Relaxed structures from a DFT study of Al on Zr's site next to N on O's site in HfZrO4 (Pc)

They can include metastable forms and reference structures, such as a clean host or a free molecule. Learned potentials proposed many of the starting structures, and made any amorphous part.

A periodic cell (AlHf24NO95Zr23, charge +3, net moment 1 μB), relaxed in HSE06:
144
Lattice="-5.2703 -10.0914 5.0721 -5.2277 5.0457 -10.1443 5.2845 -5.0457 -10.1443" pbc="T T T"
Zr -0.154 -1.197 -17.765
O -1.354 -4.855 -16.496
O -1.365 0.181 -16.476
O -0.696 -2.187 -15.947
Hf -2.409 -6.16 -15.265
Hf 0.213 -3.851 -15.27
Hf -2.424 -1.163 -15.208
O -1.2 -4.833 -13.981
O -3.771 -5.254 -13.947
O -3.794 -0.18 -13.945
O -1.168 0.179 -13.945
O -4.419 -7.903 -13.418
O -4.53 -2.877 -13.432
O -1.907 -2.152 -13.39
O 0.636 -3.018 -13.275
O -1.7 -7.307 -13.152
Zr -5.379 -6.231 -12.673
Al 0.024 -5.245 -12.715
Zr -2.779 -3.83 -12.682
Zr -0.127 -1.179 -12.653
Zr -2.757 1.173 -12.677
Zr -2.855 -9.061 -12.614
Zr 2.57 -3.839 -12.64
N -0.61 -7.064 -12.456
O -4.01 -10.304 -11.396
O -1.358 -9.917 -11.388
O -3.986 -5.224 -11.406
O 1.237 -5.147 -11.402
O 3.878 -4.879 -11.391
O -1.3 -4.784 -11.44
O -3.995 -0.182 -11.394
O -1.367 0.201 -11.411
O -0.769 -7.344 -11.156
O -3.335 -7.902 -10.862
O -5.945 -7.236 -10.865
O -3.32 -2.851 -10.861
O -5.942 -2.21 -10.859
O -3.336 2.197 -10.858
O 1.969 -2.827 -10.832
O -0.67 -2.131 -10.818
Hf -2.472 -6.166 -10.155
Hf 2.79 -6.209 -10.162
Hf -2.406 -11.283 -10.122
Hf 0.25 -9.014 -10.115
Hf -5.069 -8.917 -10.125
Hf -5.06 -3.879 -10.132
Hf 0.222 -3.8 -10.082
Hf -2.42 -1.16 -10.142
Hf -5.04 1.17 -10.116
O -3.808 -10.308 -8.87
O -1.16 -9.939 -8.867
O -3.798 -5.234 -8.882
O 1.447 -5.215 -8.873
O -6.443 -4.875 -8.884
O -1.186 -4.872 -8.89
O 4.066 -4.855 -8.882
O -3.801 -0.188 -8.863
O -6.429 0.165 -8.869
O -1.177 0.218 -8.868
O -1.849 -7.27 -8.484
O 0.736 -7.896 -8.399
O 3.348 -7.228 -8.383
O -1.915 -12.262 -8.331
O -4.522 -7.933 -8.339
O -7.171 -7.232 -8.34
O -4.553 -2.899 -8.302
O 0.734 -2.847 -8.293
O -7.162 -2.18 -8.3
O -1.911 -2.171 -8.331
O -4.539 2.16 -8.309
Zr -0.13 -11.287 -7.579
Zr -2.751 -8.909 -7.615
Zr 2.498 -8.892 -7.617
Zr -5.411 -6.271 -7.634
Zr -0.14 -6.223 -7.607
Zr -8.049 -3.872 -7.616
Zr 2.498 -3.856 -7.591
Zr -2.757 -3.843 -7.593
Zr -5.373 -1.186 -7.598
Zr -0.151 -1.158 -7.591
Zr -2.753 1.19 -7.6
O -6.653 -4.873 -6.361
O -4.003 -10.26 -6.334
O 1.269 -10.282 -6.337
O -1.371 -9.9 -6.333
O -4.028 -5.271 -6.348
O -9.291 -5.227 -6.333
O 1.226 -5.23 -6.334
O -1.413 -4.865 -6.325
O -4.018 -0.175 -6.334
O -1.398 0.193 -6.323
O -0.696 -12.283 -5.799
O -3.322 -7.876 -5.827
O 1.908 -7.894 -5.82
O -5.972 -7.221 -5.794
O -0.742 -7.231 -5.812
O -8.557 -2.854 -5.763
O -3.404 -2.85 -5.773
O 1.919 -2.861 -5.777
O -0.744 -2.19 -5.787
O -3.336 2.185 -5.75
O -5.963 -2.175 -5.715
Hf -5.14 -3.956 -5.23
Hf 0.197 -13.955 -5.062
Hf -2.432 -11.237 -5.053
Hf -5.051 -8.903 -5.081
Hf 0.182 -8.911 -5.086
Hf -7.708 -6.24 -5.075
Hf 0.185 -3.861 -5.075
Hf -2.471 -1.173 -5.069
Hf -2.445 -6.206 -5.044
O -3.817 -10.234 -3.797
O -1.178 -9.893 -3.8
O -9.126 -5.282 -3.805
O -3.868 -4.892 -3.775
O -1.166 -4.877 -3.786
O -6.466 -4.797 -3.81
O -3.86 -0.171 -3.789
O -1.208 0.161 -3.794
O -1.884 -12.265 -3.259
O -4.507 -7.816 -3.321
O 0.671 -2.875 -3.255
O -2.045 -2.186 -3.265
O -7.185 -7.179 -3.247
O -1.94 -7.176 -3.243
Zr -2.766 -8.898 -2.52
Zr -5.416 -6.212 -2.529
Zr -0.116 -6.24 -2.527
Zr -0.164 -1.193 -2.526
Zr -2.618 -3.897 -2.417
O -4.038 -10.273 -1.264
O -1.394 -9.912 -1.269
O -3.988 -5.266 -1.252
O -1.36 -4.904 -1.223
O -3.43 -2.84 -0.789
O -0.788 -2.249 -0.769
O -3.341 -7.934 -0.699
O -5.964 -7.24 -0.738
Hf -2.46 -11.264 -0.004
Hf -5.091 -8.935 0.005
Hf -2.432 -6.28 0.033
O -3.851 -10.285 1.266
O -3.831 -5.225 1.262
O -4.571 -7.921 1.813

A periodic cell (AlHf24NO95Zr23, charge +1, net moment 1 μB), relaxed in HSE06:
144
Lattice="-5.2703 -10.0914 5.0721 -5.2277 5.0457 -10.1443 5.2845 -5.0457 -10.1443" pbc="T T T"
Zr -0.135 -1.216 -17.739
O -1.364 0.179 -16.473
O -1.373 -4.842 -16.44
O -0.685 -2.208 -15.945
Hf -2.394 -6.184 -15.251
Hf -2.402 -1.183 -15.216
Hf 0.22 -3.909 -15.146
O -3.746 -5.246 -13.942
O -3.775 -0.186 -13.95
O -1.157 0.176 -13.947
O -1.114 -4.962 -13.828
O -1.635 -7.438 -13.529
O -4.399 -7.879 -13.431
O -4.516 -2.891 -13.419
O 0.74 -2.836 -13.395
O -1.883 -2.196 -13.425
Zr -5.362 -6.226 -12.665
Zr -2.736 -3.864 -12.673
Zr 2.506 -3.866 -12.679
Zr -0.118 -1.172 -12.668
Zr -2.75 1.175 -12.681
Zr -2.8 -9.028 -12.639
Al -0.256 -5.95 -12.305
O 1.167 -5.211 -11.467
O -4.009 -10.287 -11.406
O -1.375 -9.905 -11.388
O -4.001 -5.235 -11.391
O 3.849 -4.88 -11.395
O -1.394 -4.839 -11.351
O -4.001 -0.185 -11.403
O -1.383 0.193 -11.402
O -3.315 -7.909 -10.892
O -5.938 -7.242 -10.877
O -0.703 -7.171 -10.891
O -3.321 -2.845 -10.881
O -5.949 -2.206 -10.867
O -0.69 -2.173 -10.858
O -3.341 2.196 -10.885
O 1.939 -2.861 -10.842
Hf 2.801 -6.214 -10.159
Hf -2.424 -11.292 -10.119
Hf -5.057 -8.918 -10.133
Hf 0.178 -8.874 -10.145
Hf -2.443 -6.235 -10.104
Hf -5.045 -3.872 -10.133
Hf 0.204 -3.835 -10.11
Hf -2.421 -1.171 -10.137
Hf -5.039 1.171 -10.13
O -3.798 -10.265 -8.876
O -1.172 -9.906 -8.869
O 1.457 -5.21 -8.896
O -6.42 -4.872 -8.871
O 4.088 -4.863 -8.872
O -3.796 -0.172 -8.881
O -6.438 0.187 -8.862
O -1.161 0.184 -8.869
O -3.798 -5.213 -8.85
O -1.175 -4.856 -8.837
O -4.52 -7.907 -8.356
O 0.725 -7.891 -8.354
O 3.341 -7.224 -8.371
O -7.168 -2.182 -8.365
O -4.534 2.18 -8.357
O -1.888 -12.276 -8.348
O -7.159 -7.234 -8.345
O -1.898 -7.235 -8.339
O -4.526 -2.86 -8.343
O 0.743 -2.849 -8.323
O -1.907 -2.176 -8.328
Zr -0.13 -11.27 -7.608
Zr -2.758 -8.914 -7.592
Zr 2.487 -8.899 -7.609
Zr -5.392 -6.245 -7.608
Zr -0.146 -6.221 -7.587
Zr -8.026 -3.851 -7.601
Zr 2.502 -3.863 -7.601
Zr -2.77 -3.847 -7.572
Zr -5.387 -1.176 -7.621
Zr -0.14 -1.176 -7.589
Zr -2.773 1.185 -7.583
O -4.013 -10.271 -6.327
O 1.25 -10.278 -6.329
O -1.383 -9.909 -6.325
O -9.303 -5.223 -6.327
O -4.039 -5.249 -6.311
O 1.231 -5.224 -6.341
O -6.666 -4.875 -6.329
O -1.416 -4.858 -6.294
O -4.044 -0.184 -6.346
O -1.393 0.195 -6.323
O -6.023 -2.212 -5.907
O -0.706 -12.288 -5.805
O -3.332 -7.883 -5.801
O 1.902 -7.891 -5.812
O -5.975 -7.247 -5.806
O -0.729 -7.226 -5.776
O 1.928 -2.856 -5.79
O -8.593 -2.839 -5.803
O -3.411 -2.836 -5.759
O -0.721 -2.202 -5.8
O -3.352 2.201 -5.805
Hf 0.192 -13.953 -5.065
Hf -2.43 -11.272 -5.059
Hf -5.06 -8.913 -5.068
Hf 0.186 -8.911 -5.077
Hf -7.698 -6.253 -5.061
Hf -5.16 -3.885 -5.143
Hf 0.191 -3.869 -5.071
Hf -2.46 -1.16 -5.073
Hf -2.46 -6.198 -5.034
O -3.702 -0.055 -3.878
O -3.802 -10.251 -3.796
O -1.169 -9.911 -3.797
O -9.093 -5.258 -3.801
O -3.822 -4.97 -3.772
O -6.446 -4.917 -3.803
O -1.15 -4.883 -3.773
O -1.138 0.143 -3.79
N -5.525 -2.418 -3.357
O -1.874 -12.282 -3.27
O -4.514 -7.847 -3.31
O -7.176 -7.234 -3.258
O 0.685 -2.868 -3.27
O -2.04 -2.193 -3.269
O -1.936 -7.192 -3.242
Zr -2.765 -8.907 -2.524
Zr -0.113 -6.262 -2.523
Zr -5.4 -6.231 -2.505
Zr -0.153 -1.189 -2.519
Zr -2.638 -3.904 -2.43
O -4.034 -10.273 -1.257
O -1.401 -9.913 -1.26
O -4.026 -5.214 -1.251
O -1.375 -4.899 -1.226
O -3.397 -2.832 -0.786
O -0.774 -2.242 -0.767
O -3.358 -7.902 -0.738
O -5.974 -7.239 -0.729
Hf -2.449 -11.266 0.007
Hf -5.081 -8.93 0.012
Hf -2.469 -6.249 0.024
O -3.81 -10.266 1.273
O -3.836 -5.205 1.267
O -4.551 -7.901 1.793

A periodic cell (AlHf24NO95Zr23, charge -1, net moment 1 μB), relaxed in HSE06:
144
Lattice="-5.2703 -10.0914 5.0721 -5.2277 5.0457 -10.1443 5.2845 -5.0457 -10.1443" pbc="T T T"
Zr -0.112 -1.194 -17.736
O -1.373 0.192 -16.478
O -1.37 -4.857 -16.441
O -0.674 -2.194 -15.939
Hf 0.227 -3.911 -15.169
Hf -2.399 -1.183 -15.225
Hf -2.351 -6.229 -15.141
O -3.783 -0.18 -13.965
O -3.763 -5.208 -13.94
O -1.05 -4.959 -13.876
O -1.165 0.172 -13.947
O -4.528 -7.908 -13.401
O -4.518 -2.87 -13.401
O 0.746 -2.826 -13.416
O -1.887 -2.2 -13.431
O -1.896 -7.201 -13.308
Zr -2.746 -8.898 -12.659
Zr -5.375 -6.225 -12.667
Zr -2.717 -3.879 -12.668
Zr 2.506 -3.883 -12.686
Zr -0.121 -1.187 -12.676
Zr -2.747 1.179 -12.684
Al -0.328 -6.271 -12.467
O 1.149 -5.289 -11.532
O -4.024 -10.265 -11.398
O -1.392 -9.917 -11.393
O -4.016 -5.232 -11.395
O -1.394 -4.925 -11.41
O 3.86 -4.874 -11.406
O -4.002 -0.184 -11.42
O -1.383 0.184 -11.402
O -5.941 -7.228 -10.864
O -3.307 -2.868 -10.866
O 1.927 -2.89 -10.855
O -5.941 -2.185 -10.871
O -0.705 -2.219 -10.891
O -3.327 2.206 -10.891
O -3.329 -7.911 -10.841
O -0.698 -7.234 -10.848
Hf 2.807 -6.229 -10.163
Hf 0.194 -3.928 -10.206
Hf -5.056 1.173 -10.156
Hf -2.434 -11.279 -10.137
Hf -5.061 -8.916 -10.136
Hf 0.19 -8.901 -10.131
Hf -2.441 -6.233 -10.129
Hf -5.054 -3.864 -10.141
Hf -2.42 -1.18 -10.143
O -3.802 -10.261 -8.872
O -1.178 -9.906 -8.864
O -3.805 -5.221 -8.863
O 1.435 -5.235 -8.924
O -6.413 -4.865 -8.868
O -1.184 -4.862 -8.881
O 4.073 -4.87 -8.879
O -3.803 -0.17 -8.903
O -6.435 0.193 -8.868
O -1.165 0.17 -8.882
O -1.893 -12.278 -8.351
O 0.72 -2.878 -8.359
O -7.159 -2.178 -8.365
O -4.533 2.19 -8.373
O -4.539 -7.913 -8.323
O 0.706 -7.924 -8.305
O -7.154 -7.23 -8.341
O -1.916 -7.222 -8.321
O 3.336 -7.212 -8.325
O -4.524 -2.855 -8.347
O -1.909 -2.169 -8.332
Zr -0.131 -11.267 -7.597
Zr -2.767 -8.912 -7.594
Zr 2.489 -8.911 -7.59
Zr -5.388 -6.22 -7.586
Zr -0.149 -6.23 -7.606
Zr -2.765 -3.857 -7.601
Zr 2.48 -3.869 -7.626
Zr -8.004 -3.841 -7.58
Zr -5.398 -1.174 -7.614
Zr -0.123 -1.199 -7.608
Zr -2.774 1.189 -7.606
O 1.233 -5.23 -6.358
O -4.031 -0.186 -6.375
O -4.025 -10.285 -6.323
O 1.229 -10.274 -6.317
O -1.404 -9.915 -6.321
O -9.288 -5.217 -6.325
O -4.019 -5.217 -6.317
O -6.66 -4.876 -6.323
O -1.396 -4.859 -6.334
O -1.385 0.201 -6.338
O -5.989 -2.213 -5.858
O -3.346 2.22 -5.852
O -0.714 -12.29 -5.794
O -3.334 -7.896 -5.787
O 1.916 -7.898 -5.791
O -5.963 -7.238 -5.788
O -0.712 -7.229 -5.786
O -8.577 -2.852 -5.752
O 1.932 -2.856 -5.808
O -3.331 -2.84 -5.789
O -0.685 -2.195 -5.812
Hf 0.188 -13.96 -5.057
Hf -2.445 -11.288 -5.067
Hf -5.066 -8.914 -5.064
Hf 0.193 -8.913 -5.063
Hf -7.698 -6.217 -5.062
Hf -2.447 -6.202 -5.058
Hf 0.192 -3.875 -5.081
Hf -2.422 -1.15 -5.082
Hf -5.058 -3.812 -5.045
O -3.638 0.001 -3.947
O -3.809 -10.268 -3.801
O -1.182 -9.92 -3.801
O -9.068 -5.218 -3.799
O -3.819 -5.18 -3.784
O -1.183 -4.865 -3.812
O -6.431 -4.833 -3.786
O -1.1 0.154 -3.801
O -1.922 -12.27 -3.261
O -4.544 -7.903 -3.269
O -7.168 -7.217 -3.275
O -1.925 -7.219 -3.265
O 0.711 -2.865 -3.284
O -1.94 -2.164 -3.271
N -4.592 -2.657 -3.201
Zr -2.776 -8.906 -2.53
Zr -5.406 -6.22 -2.523
Zr -0.151 -6.227 -2.54
Zr -2.803 -3.813 -2.503
Zr -0.13 -1.183 -2.524
O -4.031 -10.273 -1.256
O -1.41 -9.902 -1.255
O -4.053 -5.222 -1.25
O -1.403 -4.864 -1.257
O -3.341 -7.889 -0.734
O -5.969 -7.235 -0.721
O -0.729 -2.197 -0.737
O -3.315 -2.908 -0.628
Hf -2.449 -11.267 0.008
Hf -5.066 -8.91 0.01
Hf -2.458 -6.206 -0.002
O -3.786 -10.255 1.28
O -3.832 -5.231 1.28
O -4.547 -7.904 1.82

A periodic cell (AlHf24NO95Zr23, charge +3, net moment 1 μB), relaxed in DD-r2SCAN (20.5% exact exchange):
144
Lattice="-5.2573 -10.0683 5.0593 -5.2122 5.0342 -10.1186 5.2723 -5.0342 -10.1186" pbc="T T T"
Zr -0.151 -1.192 -17.719
O -1.342 -4.842 -16.451
O -1.351 0.184 -16.434
O -0.688 -2.178 -15.892
Hf -2.399 -6.148 -15.22
Hf 0.213 -3.847 -15.232
Hf -2.417 -1.157 -15.169
O -3.767 -5.248 -13.913
O -1.199 -4.819 -13.945
O -3.79 -0.186 -13.912
O -1.171 0.186 -13.912
O -4.417 -7.893 -13.375
O -4.526 -2.881 -13.386
O -1.909 -2.138 -13.345
O 0.623 -3.03 -13.222
O -1.715 -7.266 -13.109
Al 0.028 -5.221 -12.685
Zr -2.841 -9.037 -12.586
Zr -5.364 -6.214 -12.64
Zr -2.771 -3.823 -12.649
Zr 2.569 -3.831 -12.609
Zr -0.124 -1.177 -12.62
Zr -2.748 1.17 -12.646
N -0.61 -7.042 -12.425
O -3.99 -10.284 -11.367
O -1.346 -9.888 -11.359
O -3.968 -5.214 -11.376
O 1.24 -5.141 -11.377
O 3.877 -4.864 -11.362
O -1.287 -4.77 -11.413
O -3.977 -0.184 -11.364
O -1.355 0.204 -11.382
O -0.765 -7.32 -11.123
O -3.321 -7.889 -10.822
O -5.925 -7.215 -10.823
O -3.307 -2.849 -10.819
O 1.968 -2.827 -10.789
O -5.922 -2.199 -10.816
O -0.664 -2.123 -10.775
O -3.323 2.189 -10.816
Hf -2.401 -11.254 -10.098
Hf 0.246 -8.992 -10.089
Hf -5.055 -8.9 -10.1
Hf -2.464 -6.152 -10.132
Hf 2.782 -6.192 -10.137
Hf -5.047 -3.872 -10.106
Hf 0.222 -3.795 -10.057
Hf -2.414 -1.155 -10.115
Hf -5.027 1.167 -10.09
O -3.807 -10.293 -8.85
O -3.795 -5.232 -8.862
O 1.435 -5.211 -8.854
O -6.434 -4.856 -8.863
O -1.19 -4.854 -8.871
O 4.049 -4.836 -8.862
O -1.166 -9.909 -8.848
O -3.798 -0.193 -8.843
O -6.42 0.173 -8.848
O -1.182 0.227 -8.849
O -1.848 -7.246 -8.456
O 0.727 -7.888 -8.367
O 3.33 -7.201 -8.351
O -1.92 -12.221 -8.299
O -4.517 -7.927 -8.306
O -7.159 -7.203 -8.307
O -4.55 -2.905 -8.269
O 0.721 -2.854 -8.26
O -7.152 -2.163 -8.268
O -1.915 -2.153 -8.298
O -4.535 2.147 -8.278
Zr -0.129 -11.258 -7.56
Zr -2.743 -8.89 -7.596
Zr 2.492 -8.874 -7.596
Zr -5.394 -6.254 -7.614
Zr -0.139 -6.207 -7.587
Zr -8.026 -3.865 -7.597
Zr -2.748 -3.837 -7.575
Zr 2.492 -3.847 -7.572
Zr -5.358 -1.182 -7.58
Zr -0.149 -1.154 -7.573
Zr -2.744 1.188 -7.581
O 1.271 -10.261 -6.319
O -3.985 -10.241 -6.317
O -1.361 -9.873 -6.317
O -4.009 -5.261 -6.329
O -9.259 -5.219 -6.317
O 1.231 -5.221 -6.316
O -6.629 -4.859 -6.345
O -1.402 -4.85 -6.309
O -4.001 -0.177 -6.319
O -1.387 0.196 -6.306
O -0.692 -12.25 -5.772
O -3.311 -7.861 -5.8
O 1.906 -7.879 -5.791
O -5.953 -7.199 -5.765
O -0.737 -7.211 -5.783
O -0.738 -2.18 -5.759
O -8.531 -2.852 -5.734
O 1.918 -2.857 -5.749
O -3.39 -2.846 -5.748
O -5.943 -2.165 -5.688
O -3.324 2.176 -5.721
Hf -5.124 -3.943 -5.215
Hf 0.195 -13.925 -5.05
Hf -5.039 -8.885 -5.069
Hf 0.181 -8.893 -5.072
Hf -7.688 -6.221 -5.063
Hf 0.184 -3.854 -5.062
Hf -2.466 -1.167 -5.057
Hf -2.427 -11.209 -5.04
Hf -2.44 -6.188 -5.03
O -3.816 -10.219 -3.79
O -1.185 -9.863 -3.793
O -9.108 -5.273 -3.799
O -3.864 -4.888 -3.765
O -1.17 -4.857 -3.779
O -6.454 -4.771 -3.802
O -3.856 -0.174 -3.785
O -1.212 0.17 -3.788
O -4.504 -7.81 -3.301
O -1.891 -12.225 -3.239
O -7.175 -7.147 -3.227
O -1.946 -7.147 -3.223
O 0.662 -2.879 -3.236
O -2.045 -2.168 -3.247
Zr -2.76 -8.879 -2.515
Zr -5.399 -6.193 -2.523
Zr -0.117 -6.223 -2.52
Zr -0.163 -1.188 -2.522
Zr -2.613 -3.885 -2.41
O -4.021 -10.252 -1.261
O -1.384 -9.884 -1.264
O -3.973 -5.254 -1.247
O -1.353 -4.888 -1.22
O -3.423 -2.834 -0.775
O -0.786 -2.241 -0.756
O -3.331 -7.918 -0.683
O -5.946 -7.218 -0.724
Hf -2.456 -11.236 -0.004
Hf -5.08 -8.915 0.005
Hf -2.429 -6.262 0.033
O -3.849 -10.268 1.26
O -3.832 -5.22 1.257
O -4.571 -7.914 1.821

A periodic cell (AlHf24NO95Zr23, charge +1, net moment 1 μB), relaxed in DD-r2SCAN (20.5% exact exchange):
144
Lattice="-5.2573 -10.0683 5.0593 -5.2122 5.0342 -10.1186 5.2723 -5.0342 -10.1186" pbc="T T T"
Zr -0.134 -1.21 -17.692
O -1.364 -4.827 -16.394
O -1.354 0.184 -16.428
O -0.682 -2.199 -15.89
Hf -2.386 -6.171 -15.206
Hf -2.398 -1.176 -15.175
Hf 0.217 -3.901 -15.105
O -3.741 -5.24 -13.905
O -3.774 -0.192 -13.914
O -1.164 0.185 -13.912
O -1.112 -4.95 -13.79
O -1.628 -7.411 -13.481
O -4.396 -7.867 -13.387
O -4.514 -2.895 -13.371
O -1.887 -2.18 -13.38
O 0.728 -2.839 -13.348
Zr -2.79 -9.004 -12.608
Zr -5.349 -6.208 -12.631
Zr -2.729 -3.855 -12.637
Zr 2.498 -3.858 -12.645
Zr -0.119 -1.167 -12.635
Zr -2.745 1.173 -12.647
Al -0.255 -5.933 -12.269
O -3.993 -10.266 -11.374
O -1.366 -9.876 -11.357
O -3.984 -5.224 -11.359
O 1.166 -5.203 -11.434
O 3.845 -4.864 -11.363
O -3.986 -0.187 -11.372
O -1.374 0.197 -11.37
O -1.385 -4.825 -11.32
O -3.305 -7.892 -10.851
O -0.7 -7.15 -10.856
O -5.921 -7.22 -10.834
O 1.935 -2.858 -10.798
O -3.311 -2.84 -10.839
O -5.933 -2.194 -10.823
O -0.687 -2.163 -10.815
O -3.331 2.188 -10.842
Hf -2.421 -11.262 -10.092
Hf -5.046 -8.899 -10.106
Hf 0.174 -8.854 -10.115
Hf -2.439 -6.216 -10.077
Hf 2.79 -6.195 -10.131
Hf -5.036 -3.863 -10.105
Hf 0.2 -3.827 -10.082
Hf -2.418 -1.164 -10.109
Hf -5.029 1.168 -10.103
O -3.799 -10.247 -8.854
O 1.442 -5.205 -8.872
O -3.797 -0.178 -8.859
O -1.18 -9.875 -8.847
O -3.799 -5.208 -8.827
O -6.414 -4.851 -8.849
O -1.183 -4.836 -8.815
O 4.068 -4.843 -8.849
O -6.431 0.197 -8.841
O -1.169 0.193 -8.847
O -1.894 -12.236 -8.315
O -4.518 -7.899 -8.322
O 0.713 -7.882 -8.319
O -7.15 -7.205 -8.312
O -1.902 -7.207 -8.308
O 3.321 -7.195 -8.337
O -4.525 -2.862 -8.31
O 0.729 -2.853 -8.288
O -7.161 -2.164 -8.332
O -1.913 -2.159 -8.295
O -4.532 2.167 -8.325
Zr -0.132 -11.241 -7.586
Zr -2.752 -8.893 -7.571
Zr 2.479 -8.879 -7.586
Zr -5.38 -6.228 -7.587
Zr -0.147 -6.203 -7.565
Zr 2.493 -3.854 -7.579
Zr -8.006 -3.842 -7.58
Zr -2.764 -3.838 -7.551
Zr -5.376 -1.17 -7.6
Zr -0.141 -1.17 -7.568
Zr -2.767 1.183 -7.563
O -3.998 -10.251 -6.307
O 1.25 -10.257 -6.309
O -1.375 -9.881 -6.306
O -9.273 -5.214 -6.308
O -4.025 -5.238 -6.291
O 1.233 -5.214 -6.321
O -6.646 -4.862 -6.312
O -1.408 -4.844 -6.276
O -4.029 -0.186 -6.327
O -1.386 0.199 -6.304
O -6.007 -2.206 -5.882
O -0.705 -12.255 -5.776
O -3.324 -7.868 -5.771
O 1.897 -7.875 -5.781
O -5.96 -7.226 -5.776
O 1.923 -2.851 -5.76
O -8.569 -2.836 -5.773
O -0.719 -2.192 -5.77
O -3.344 2.193 -5.776
O -0.727 -7.205 -5.746
O -3.401 -2.833 -5.73
Hf 0.188 -13.922 -5.051
Hf -5.051 -8.894 -5.054
Hf 0.183 -8.891 -5.061
Hf -5.148 -3.876 -5.128
Hf 0.187 -3.86 -5.055
Hf -2.459 -1.154 -5.057
Hf -2.427 -11.242 -5.044
Hf -7.683 -6.234 -5.047
Hf -2.457 -6.18 -5.018
O -3.702 -0.061 -3.866
O -3.804 -10.235 -3.786
O -1.177 -9.88 -3.788
O -9.079 -5.249 -3.791
O -3.824 -4.967 -3.76
O -6.439 -4.896 -3.795
O -1.158 -4.862 -3.764
O -1.146 0.152 -3.78
O -4.513 -7.84 -3.289
N -5.499 -2.412 -3.34
O -1.881 -12.242 -3.248
O -7.168 -7.203 -3.236
O -1.944 -7.163 -3.22
O 0.672 -2.871 -3.249
O -2.043 -2.175 -3.248
Zr -2.762 -8.887 -2.515
Zr -5.388 -6.213 -2.498
Zr -0.117 -6.244 -2.515
Zr -0.156 -1.183 -2.512
Zr -2.637 -3.892 -2.423
O -4.02 -10.25 -1.25
O -1.394 -9.884 -1.254
O -4.014 -5.202 -1.244
O -1.37 -4.881 -1.222
O -3.389 -2.827 -0.767
O -0.774 -2.231 -0.75
O -3.351 -7.885 -0.722
O -5.959 -7.217 -0.713
Hf -2.448 -11.237 0.009
Hf -5.073 -8.909 0.015
Hf -2.468 -6.229 0.025
O -3.812 -10.249 1.27
O -3.839 -5.198 1.264
O -4.551 -7.893 1.802
